Relaxed point defects in ZnNd2O4 (P42/ncm)

Each is one defect in a periodic cell, named by the atoms that it adds and removes. Nearby atoms may have rearranged, and its site needn't be the most stable one. Unless it was free, the lattice is the bulk crystal's, which may come from another functional.

Zn in place of one O atom (Nd32O63Zn17, charge -4), loosely relaxed in r2SCAN:
112
Lattice="11.1185 0 0 0 11.1185 0 0 0 12.252" pbc="T T T"
O 4.168 6.962 0.049
Zn 5.565 0.01 0.066
Zn 8.35 2.733 0.073
O 6.961 4.168 0.052
Zn 5.537 5.537 0.061
Zn 0.011 5.565 0.069
O 9.677 6.879 0.104
Zn 2.733 8.35 0.073
O 6.881 9.678 0.106
O 4.151 4.151 0.173
Zn 8.307 8.307 0.215
O 9.679 9.676 0.246
O 9.757 4.11 0.415
O 4.111 9.756 0.413
Nd 8.373 0.128 1.699
Nd 5.527 2.765 1.704
Nd 2.766 5.526 1.705
Nd 8.203 5.561 1.668
Nd 5.559 8.204 1.669
Nd 0.128 8.375 1.7
Nd 2.983 0.274 1.871
Nd 0.275 2.981 1.872
O 5.733 0.448 2.206
O 7.927 2.578 2.245
O 2.749 2.745 2.219
O 0.45 5.733 2.207
O 5.72 5.722 2.25
O 2.582 7.926 2.245
O 7.873 7.873 2.242
Zn 0.26 0.258 2.259
O 5.22 3.066 3.938
O 3.069 5.215 3.938
O 8.628 5.358 3.911
O 10.567 8.239 3.884
O 5.359 8.631 3.911
O 8.24 10.571 3.886
O 10.857 3.426 4.021
O 3.428 10.859 4.022
Nd 8.531 2.903 4.421
Nd 11.027 5.725 4.418
Nd 8.288 8.291 4.384
Nd 2.903 8.534 4.421
Nd 5.726 11.029 4.417
Nd 2.819 2.816 4.493
Nd 5.425 5.424 4.473
Nd 10.796 10.796 4.674
O 6.999 1.407 5.782
O 6.913 6.914 5.804
O 1.407 6.999 5.779
O 1.399 1.4 5.926
O 9.696 1.397 6.062
Zn 5.563 2.76 6.055
Zn 11.113 2.808 6.056
O 6.943 4.158 6.053
Zn 8.338 5.544 6.138
Zn 2.76 5.562 6.052
O 4.158 6.942 6.052
Zn 5.543 8.339 6.138
O 1.396 9.696 6.06
Zn 2.807 11.113 6.059
O 4.171 1.413 6.24
O 1.414 4.171 6.24
O 9.726 6.942 6.32
O 6.941 9.726 6.321
Zn 8.325 0.007 6.425
O 4.154 4.154 6.434
Zn 0.007 8.325 6.424
O 9.711 4.18 6.521
O 4.179 9.711 6.523
O 9.74 9.74 6.704
Nd 5.58 0.137 7.822
Nd 2.701 2.703 7.826
Nd 8.191 2.777 7.809
Nd 0.136 5.579 7.821
Nd 5.586 5.586 7.809
Nd 2.776 8.189 7.808
Nd 8.167 8.167 7.785
Nd 0.196 0.198 7.898
O 2.581 0.213 8.347
O 0.211 2.585 8.347
O 5.84 2.573 8.343
O 2.573 5.839 8.344
O 7.906 5.788 8.299
O 5.787 7.905 8.299
O 7.926 0.461 8.404
O 0.461 7.925 8.404
O 10.477 10.477 9.748
O 3.336 3.337 9.88
O 8.402 3.302 9.994
O 10.648 5.393 9.998
O 3.302 8.402 9.991
O 8.358 8.362 10.026
O 5.394 10.649 9.999
O 5.431 5.431 10.069
Nd 8.301 5.595 10.533
Nd 5.595 8.301 10.532
Nd 5.6 2.959 10.58
Nd 10.838 2.985 10.56
Nd 2.96 5.6 10.581
Nd 10.891 8.354 10.583
Nd 2.984 10.837 10.557
Nd 8.354 10.892 10.582
O 1.4 1.4 10.781
Zn 2.684 2.684 11.745
O 9.654 1.332 11.772
O 1.334 9.654 11.77
O 6.919 1.393 11.913
O 1.392 6.919 11.913
O 4.11 1.39 12.085
O 1.39 4.109 12.086
O 6.919 6.919 12.079
Zn 0.351 0.35 12.2

Zn in place of one O atom (Nd32O63Zn17, charge +3, atomic moments summing to 0.7 μB), relaxed in r2SCAN:
112
Lattice="11.1185 0 0 0 11.1185 0 0 0 12.252" pbc="T T T"
Zn 0.022 0.02 0.066
Zn 5.611 0.023 0.142
O 6.928 4.181 0.094
Zn 0.026 5.609 0.142
O 4.183 6.926 0.094
O 9.747 6.991 0.141
O 6.993 9.745 0.14
Zn 8.306 2.79 0.19
Zn 5.548 5.546 0.152
Zn 2.792 8.304 0.191
O 4.131 4.129 0.28
Zn 8.363 8.361 0.259
O 9.698 4.227 0.409
O 4.229 9.696 0.41
O 9.778 9.776 0.404
Nd 2.788 0.131 1.739
Nd 8.234 0.128 1.694
Nd 5.547 2.746 1.717
Nd 0.132 2.787 1.739
Nd 2.748 5.544 1.717
Nd 8.217 5.63 1.729
Nd 0.13 8.232 1.694
Nd 5.633 8.216 1.729
O 0.413 0.412 2.125
O 5.762 0.392 2.233
O 2.492 2.491 2.239
O 7.997 2.474 2.241
O 0.395 5.759 2.233
O 2.476 7.993 2.241
O 5.783 5.781 2.299
O 8.004 8.001 2.304
O 10.88 8.706 3.841
O 8.709 10.877 3.841
O 5.185 3.035 3.929
O 10.856 3.031 3.945
O 3.037 5.184 3.93
O 8.73 5.172 3.905
O 5.173 8.727 3.905
O 3.033 10.854 3.945
Nd 8.408 2.86 4.448
Nd 2.861 8.406 4.448
Nd 11.079 11.077 4.351
Nd 2.857 2.856 4.49
Nd 5.404 5.401 4.499
Nd 11.083 5.417 4.459
Nd 8.417 8.415 4.468
Nd 5.418 11.081 4.459
O 6.929 6.928 5.701
O 6.924 1.387 5.778
O 1.388 6.922 5.779
Zn 8.329 0.004 5.931
O 1.342 1.341 5.894
Zn 0.006 8.328 5.931
O 9.744 6.936 6.037
O 6.938 9.743 6.037
O 9.724 1.374 6.116
Zn 11.098 2.773 6.092
O 6.964 4.142 6.137
Zn 8.352 5.544 6.073
O 4.144 6.962 6.137
Zn 5.545 8.351 6.073
O 1.375 9.722 6.117
Zn 2.774 11.096 6.091
O 4.122 1.389 6.245
O 1.391 4.12 6.245
Zn 5.545 2.764 6.266
Zn 2.766 5.543 6.266
O 9.691 9.689 6.287
O 9.744 4.149 6.571
O 4.175 4.172 6.567
O 4.151 9.743 6.571
Nd 11.028 11.026 7.647
Nd 5.783 0.003 7.788
Nd 8.256 2.641 7.795
Nd 2.665 2.664 7.837
Nd 5.741 5.739 7.755
Nd 0.005 5.781 7.788
Nd 2.643 8.254 7.794
Nd 8.288 8.287 7.785
O 8.159 0.207 8.344
O 8.075 5.991 8.287
O 5.993 8.074 8.288
O 0.208 8.157 8.344
O 5.946 2.361 8.379
O 2.363 5.944 8.379
O 2.276 0.255 8.657
O 0.256 2.275 8.657
O 3.297 3.294 9.93
Zn 0.986 0.985 10.011
O 8.399 3.324 9.992
O 5.472 5.471 10.021
O 10.626 5.543 10.028
O 3.325 8.398 9.992
O 5.544 10.625 10.028
O 10.702 10.7 9.977
O 8.528 8.526 10.078
Nd 5.653 2.997 10.535
Nd 2.999 5.65 10.535
Nd 8.263 5.684 10.542
Nd 5.685 8.262 10.542
Nd 10.656 3.297 10.604
Nd 10.937 8.34 10.578
Nd 3.299 10.655 10.604
Nd 8.342 10.935 10.578
Zn 2.785 2.783 11.837
O 6.964 1.401 11.905
O 1.404 6.962 11.905
O 6.962 6.96 12.104
O 4.018 1.313 12.159
O 9.874 1.505 12.187
O 1.314 4.016 12.158
O 1.507 9.872 12.188

Zn in place of one O atom (Nd32O63Zn17, charge -3, atomic moments summing to 0.5 μB), loosely relaxed in r2SCAN:
112
Lattice="11.1185 0 0 0 11.1185 0 0 0 12.252" pbc="T T T"
Zn 5.553 0.008 0.024
Zn 0.008 5.552 0.026
Zn 8.351 2.738 0.076
O 6.964 4.174 0.058
Zn 5.539 5.54 0.076
O 9.694 6.894 0.112
O 4.174 6.965 0.058
Zn 2.738 8.351 0.077
O 6.894 9.695 0.113
O 4.145 4.145 0.216
Zn 8.328 8.328 0.223
O 9.705 9.704 0.302
O 9.755 4.114 0.411
O 4.114 9.756 0.41
Nd 8.284 0.118 1.719
Nd 5.543 2.75 1.701
Nd 2.75 5.542 1.701
Nd 8.207 5.581 1.674
Nd 5.581 8.208 1.674
Nd 0.118 8.284 1.719
Nd 2.951 0.231 1.843
Nd 0.23 2.949 1.843
Zn 0.15 0.149 2.164
O 5.697 0.437 2.207
O 7.925 2.554 2.245
O 0.437 5.696 2.208
O 2.556 7.925 2.246
O 2.643 2.643 2.261
O 5.744 5.744 2.259
O 7.892 7.892 2.256
O 5.22 3.074 3.936
O 3.076 5.218 3.936
O 8.634 5.321 3.909
O 10.591 8.167 3.894
O 5.322 8.635 3.909
O 8.169 10.592 3.894
O 10.871 3.359 4.004
O 3.36 10.872 4.005
Nd 8.508 2.909 4.425
Nd 11.008 5.682 4.424
Nd 8.325 8.326 4.404
Nd 2.909 8.509 4.425
Nd 5.684 11.01 4.423
Nd 2.847 2.846 4.513
Nd 5.444 5.443 4.48
Nd 10.902 10.902 4.735
O 1.362 1.362 5.804
O 6.961 1.395 5.799
O 6.924 6.924 5.785
O 1.395 6.96 5.798
O 9.671 1.424 6.034
O 1.424 9.671 6.033
Zn 5.56 2.77 6.067
Zn 11.114 2.813 6.093
O 6.959 4.153 6.06
Zn 2.77 5.56 6.065
O 4.153 6.958 6.06
Zn 2.813 11.113 6.096
Zn 8.338 5.555 6.159
Zn 5.555 8.339 6.158
O 4.14 1.439 6.273
O 1.44 4.14 6.271
O 9.721 6.953 6.338
O 6.953 9.721 6.338
Zn 8.323 0.012 6.365
O 4.169 4.168 6.45
Zn 0.012 8.322 6.364
O 9.735 4.204 6.517
O 4.203 9.734 6.519
O 9.756 9.756 6.597
Nd 5.622 0.145 7.819
Nd 2.697 2.699 7.845
Nd 8.207 2.777 7.808
Nd 0.146 5.62 7.819
Nd 5.601 5.6 7.813
Nd 2.775 8.206 7.808
Nd 8.186 8.187 7.796
Nd 0.165 0.167 7.944
O 2.526 0.192 8.323
O 0.191 2.528 8.323
O 7.915 5.815 8.305
O 5.816 7.914 8.305
O 7.983 0.446 8.395
O 5.867 2.557 8.356
O 2.556 5.867 8.356
O 0.444 7.982 8.394
O 10.477 10.477 9.79
O 3.359 3.36 9.875
O 8.402 3.312 9.989
O 10.663 5.417 10.003
O 3.313 8.401 9.988
O 8.377 8.379 10.042
O 5.416 10.663 10.003
O 5.444 5.445 10.081
Nd 10.836 2.999 10.535
Nd 8.303 5.602 10.538
Nd 5.603 8.303 10.536
Nd 2.997 10.835 10.535
Nd 5.623 2.973 10.576
Nd 2.972 5.624 10.576
Nd 10.903 8.345 10.597
Nd 8.345 10.903 10.596
O 1.411 1.411 10.751
Zn 2.695 2.695 11.722
O 9.667 1.357 11.756
O 1.357 9.666 11.755
O 6.914 1.401 11.935
O 1.401 6.913 11.936
Zn 0.346 0.345 12.126
O 4.093 1.385 12.087
O 1.384 4.092 12.088
O 6.932 6.932 12.086

Zn in place of one Nd atom (Nd31O64Zn17, charge -1), relaxed in r2SCAN:
112
Lattice="11.1185 0 0 0 11.1185 0 0 0 12.252" pbc="T T T"
O 4.181 1.384 0.004
Zn 2.772 2.772 0.003
O 1.384 4.181 0.004
O 6.936 4.19 0.096
Zn 11.107 5.576 0.086
O 4.189 6.936 0.094
Zn 8.324 8.325 0.134
Zn 5.576 11.106 0.083
O 9.724 9.724 0.347
O 9.726 4.173 0.402
O 4.173 9.726 0.4
O 4.166 4.166 0.454
Nd 2.634 0.066 1.67
Nd 8.289 0.128 1.696
Nd 0.067 2.633 1.67
Nd 5.643 2.666 1.729
Nd 2.668 5.644 1.73
Nd 0.128 8.29 1.696
Nd 8.224 5.63 1.756
Nd 5.628 8.226 1.755
O 2.376 2.375 2.141
O 0.278 0.276 2.228
O 5.961 0.285 2.193
O 0.288 5.963 2.193
O 8.053 8.056 2.242
O 8.028 2.493 2.284
O 2.494 8.029 2.285
O 5.911 5.913 2.59
O 4.975 2.492 3.866
O 10.929 3.009 3.905
O 2.493 4.974 3.866
O 8.889 5.228 3.874
O 10.862 8.686 3.908
O 5.229 8.888 3.875
O 3.01 10.929 3.905
O 8.686 10.863 3.908
Nd 5.428 0.082 4.414
Nd 2.712 2.711 4.377
Nd 0.082 5.428 4.414
Nd 8.528 8.528 4.415
Nd 8.526 2.908 4.474
Zn 5.895 5.896 4.515
Nd 2.909 8.526 4.475
Nd 11.088 11.088 4.473
O 6.747 4.424 5.712
O 4.423 6.748 5.713
O 7.13 7.13 5.691
O 7.002 1.563 5.842
Zn 5.482 2.902 5.837
Zn 2.902 5.481 5.837
O 1.562 7.001 5.841
O 1.407 1.407 5.901
Zn 8.373 5.564 5.999
Zn 5.564 8.373 6.002
Zn 8.334 0.039 6.122
O 9.779 1.341 6.116
Zn 0.039 8.334 6.121
O 1.341 9.779 6.116
O 9.863 6.873 6.187
O 6.873 9.864 6.187
O 4.211 1.331 6.341
Zn 11.104 2.783 6.303
O 1.33 4.211 6.341
Zn 2.783 11.104 6.305
O 9.615 4.099 6.497
O 4.099 9.615 6.499
O 9.663 9.663 6.486
O 4.055 4.055 6.589
Nd 5.57 5.571 7.715
Nd 5.702 0.175 7.791
Nd 2.661 2.661 7.832
Nd 0.173 5.701 7.791
Nd 8.172 8.17 7.753
Nd 0.019 0.02 7.855
Nd 8.253 2.702 7.894
Nd 2.701 8.252 7.894
O 7.919 5.786 8.308
O 5.788 7.92 8.309
O 2.389 0.209 8.431
O 8.086 0.374 8.398
O 0.207 2.391 8.43
O 5.97 2.568 8.429
O 2.566 5.969 8.428
O 0.373 8.085 8.398
O 3.121 3.122 10.035
O 5.264 5.264 10.05
O 10.773 5.3 9.99
O 8.543 8.542 9.972
O 10.699 10.698 10.044
O 5.3 10.774 9.99
O 8.632 3.173 10.092
O 3.172 8.633 10.091
Nd 5.488 2.888 10.597
Nd 11.001 2.935 10.596
Nd 2.889 5.488 10.596
Nd 8.4 5.526 10.55
Nd 5.525 8.399 10.55
Nd 10.955 8.365 10.588
Nd 2.935 11.002 10.596
Nd 8.366 10.956 10.588
O 1.379 1.379 11.813
O 6.954 1.394 11.902
O 1.394 6.954 11.902
O 6.93 6.93 11.999
Zn 11.108 11.108 12.121
O 9.718 1.39 12.248
Zn 8.33 2.803 12.234
Zn 5.536 5.537 12.178
O 9.705 6.947 12.227
Zn 2.803 8.33 12.231
O 1.39 9.718 12.247
O 6.947 9.706 12.224
